Relaxed surfaces of TiSn2O4 (P42/mbc)

Miller indices refer to the conventional cell with roughly a = 8.6 Å, c = 5.9 Å. A slab's termination, or an adsorbate's site, needn't be the most stable one. Unless it was free, the lattice is the bulk crystal's, which may come from another functional.

A (112) slab (64 O, 32 Sn and 16 Ti atoms), relaxed in r2SCAN:
112
Lattice="12.0682 0 0 0 13.4433 0 0 0 25.4477" pbc="T T F"
Sn 11.487 4.776 7.084
Sn 0.581 11.498 7.084
O 9.212 0.78 7.817
O 1.293 5.116 7.818
O 2.856 7.502 7.817
O 10.775 11.837 7.818
O 10.789 6.358 8.247
O 1.279 13.079 8.247
O 9.47 4.057 8.274
O 2.599 10.779 8.274
Sn 3.931 2.586 8.416
Sn 8.137 9.307 8.416
Sn 8.118 2.374 8.588
O 7.288 6.015 8.571
Sn 3.95 9.096 8.588
O 4.78 12.737 8.571
Ti 2.56 6.002 8.74
Ti 9.508 12.723 8.74
Ti 9.021 5.741 8.885
Ti 3.048 12.463 8.885
Sn 0.224 1.099 9.443
Sn 11.845 7.821 9.443
O 3.281 4.182 9.489
O 8.787 10.903 9.489
O 2.973 1.189 9.557
O 9.096 7.911 9.557
O 4.253 6.719 10.003
O 7.815 13.441 10.003
O 1.554 6.609 10.17
O 10.515 13.331 10.17
Sn 6.112 5.633 10.321
Sn 5.956 12.355 10.321
O 8.987 2.313 10.521
O 3.081 9.035 10.521
O 8.989 5.447 10.714
O 3.079 12.169 10.714
O 1.077 0.64 11.289
Sn 1.989 3.959 11.253
O 10.992 7.361 11.289
Sn 10.079 10.681 11.253
O 5.036 0.543 11.374
Ti 3.086 0.621 11.387
Ti 8.947 0.564 11.365
Ti 3.121 7.285 11.365
O 7.032 7.265 11.374
Ti 8.982 7.343 11.387
Sn 10.209 3.732 11.474
Sn 1.86 10.454 11.474
O 3.189 2.382 12.183
O 3.003 5.488 12.237
O 8.879 9.104 12.183
O 9.066 12.21 12.237
Sn 5.952 2.211 12.348
Sn 6.116 8.933 12.348
O 10.364 1.374 12.669
O 1.704 8.095 12.669
O 7.738 1.038 12.779
O 4.33 7.76 12.779
Sn 0.082 0.201 13.099
Sn 11.986 6.923 13.099
O 9.037 3.646 13.211
O 3.031 10.367 13.211
O 2.845 0.03 13.265
O 9.224 6.752 13.265
Sn 4.174 5.402 13.973
Sn 7.894 12.123 13.973
Ti 2.948 1.791 14.061
Ti 9.155 1.848 14.083
O 0.998 1.869 14.073
Ti 9.12 8.513 14.061
Ti 2.913 8.57 14.083
O 11.07 8.59 14.073
O 4.957 1.773 14.158
Sn 8.023 5.175 14.195
O 7.111 8.494 14.158
Sn 4.045 11.897 14.195
O 2.955 3.686 14.734
O 9.113 10.408 14.734
O 9.116 0.099 14.927
O 2.953 6.821 14.927
Sn 0.078 3.501 15.127
Sn 11.99 10.223 15.127
O 7.588 2.525 15.278
O 4.48 9.246 15.278
O 10.287 2.415 15.445
O 1.781 9.136 15.445
O 3.061 1.223 15.891
O 9.007 7.945 15.891
Sn 5.811 1.313 16.005
O 9.315 4.952 15.959
Sn 6.258 8.035 16.005
O 2.753 11.674 15.959
Ti 2.986 3.393 16.562
Ti 9.082 10.114 16.562
Ti 8.594 3.132 16.708
Ti 3.474 9.854 16.708
Sn 9.984 0.038 16.86
O 1.254 3.118 16.876
Sn 2.084 6.759 16.86
O 10.814 9.84 16.876
Sn 9.966 6.548 17.032
Sn 2.103 13.27 17.032
O 4.755 2.776 17.201
O 3.436 5.076 17.174
O 7.313 9.498 17.201
O 8.633 11.798 17.174
O 8.89 1.632 17.631
O 7.327 4.018 17.63
O 3.178 8.353 17.631
O 4.741 10.74 17.63
Sn 5.453 4.357 18.364
Sn 6.615 11.079 18.364

A (221) slab (64 O, 32 Sn and 16 Ti atoms), relaxed in r2SCAN with the first 50 atoms held:
112
Lattice="12.0682 0 0 6.0341 13.2944 0 0 0 27.9771" pbc="T T F"
Sn 6.127 1.686 11.63
O 3.017 3.384 11.56
Ti 9.051 13.145 11.972
O 13.114 13.145 11.972
Ti 15.085 13.145 11.972
O 17.057 13.145 11.972
Sn 12.161 11.308 12.314
O 9.051 9.611 12.385
O 1.707 1.228 12.53
O 14.957 11.231 12.467
Sn 10.189 7.859 12.562
Sn 13.947 7.775 12.727
O 4.327 1.111 12.759
O 9.18 4.403 12.822
O 3.017 6.023 12.904
Sn 11.976 4.325 12.974
Ti 3.017 2.489 13.316
O 7.079 2.489 13.316
Ti 9.051 2.489 13.316
O 11.023 2.489 13.316
Sn 11.976 0.653 13.659
O 9.051 12.25 13.729
O 9.18 0.575 13.811
O 4.327 3.867 13.874
Sn 7.913 10.498 13.906
O 1.707 3.75 14.103
Sn 16.223 10.414 14.071
O 8.922 7.042 14.166
O 15.085 8.662 14.248
Sn 6.127 6.964 14.318
Ti 3.017 5.128 14.661
O 7.079 5.128 14.661
Ti 9.051 5.128 14.661
O 11.023 5.128 14.661
Sn 6.127 3.292 15.003
O 3.017 1.594 15.073
O 8.922 3.214 15.156
O 13.775 6.506 15.218
Sn 10.189 13.137 15.25
O 4.327 6.389 15.447
Sn 13.947 13.053 15.415
O 9.18 9.681 15.51
O 15.085 11.301 15.592
Sn 11.976 9.603 15.663
O 7.079 7.767 16.005
Ti 9.051 7.767 16.005
O 11.023 7.767 16.005
Ti 15.085 7.767 16.005
Sn 11.976 5.931 16.347
O 3.017 4.233 16.418
Sn 7.994 9.733 7.733
O 9.136 8.033 7.931
O 13.609 7.765 8.37
Sn 13.084 5.783 8.555
Sn 12.836 9.769 8.584
O 9.216 11.181 8.822
O 14.954 9.798 8.901
Sn 10.419 12.85 9.073
O 4.934 7.791 9.184
O 11.303 6.463 9.306
Ti 9.921 7.561 9.462
Ti 15.258 7.923 9.452
O 7.603 9.45 9.836
O 14.73 6.096 10.002
O 3.003 0.743 10.194
O 10.427 9.116 10.25
Sn 5.794 12.325 10.227
O 15.32 12.409 10.218
Sn 1.649 2.289 10.42
Ti 8.984 10.419 10.615
O 13.12 10.491 10.593
Ti 15.105 10.637 10.594
O 5.023 10.462 10.669
Sn 5.917 8.586 10.876
O 8.981 6.782 10.984
Sn 8.21 4.888 11.073
O 10.418 11.994 11.093
O 15.247 8.577 11.209
Sn 4.065 5.201 11.288
O 7.8 11.818 11.384
O 8.88 1.774 11.623
O 9.222 5.844 16.354
O 4.268 9.094 16.593
Sn 1.969 2.416 16.689
O 8.889 12.334 16.769
Sn 9.892 2.729 16.904
O 13.718 8.918 16.884
O 9.121 0.835 16.994
Sn 6.151 12.325 17.101
O 7.046 10.45 17.308
Ti 9.032 10.274 17.383
O 11.017 10.421 17.384
Ti 15.153 10.492 17.362
Sn 4.385 5.328 17.557
Sn 6.274 8.586 17.75
O 13.709 11.795 17.727
O 15.099 6.874 17.784
O 8.816 8.502 17.759
O 3.372 1.521 17.975
O 16.533 11.462 18.141
Ti 8.181 0.056 18.515
Ti 8.878 12.989 18.526
O 6.8 1.154 18.671
O 7.134 13.121 18.793
Sn 13.717 8.061 18.904
O 9.182 11.114 19.076
O 14.92 9.73 19.155
Sn 5.018 1.834 19.423
Sn 11.3 11.142 19.393
O 10.527 13.147 19.607
O 15.001 12.878 20.046
Sn 16.142 11.178 20.244
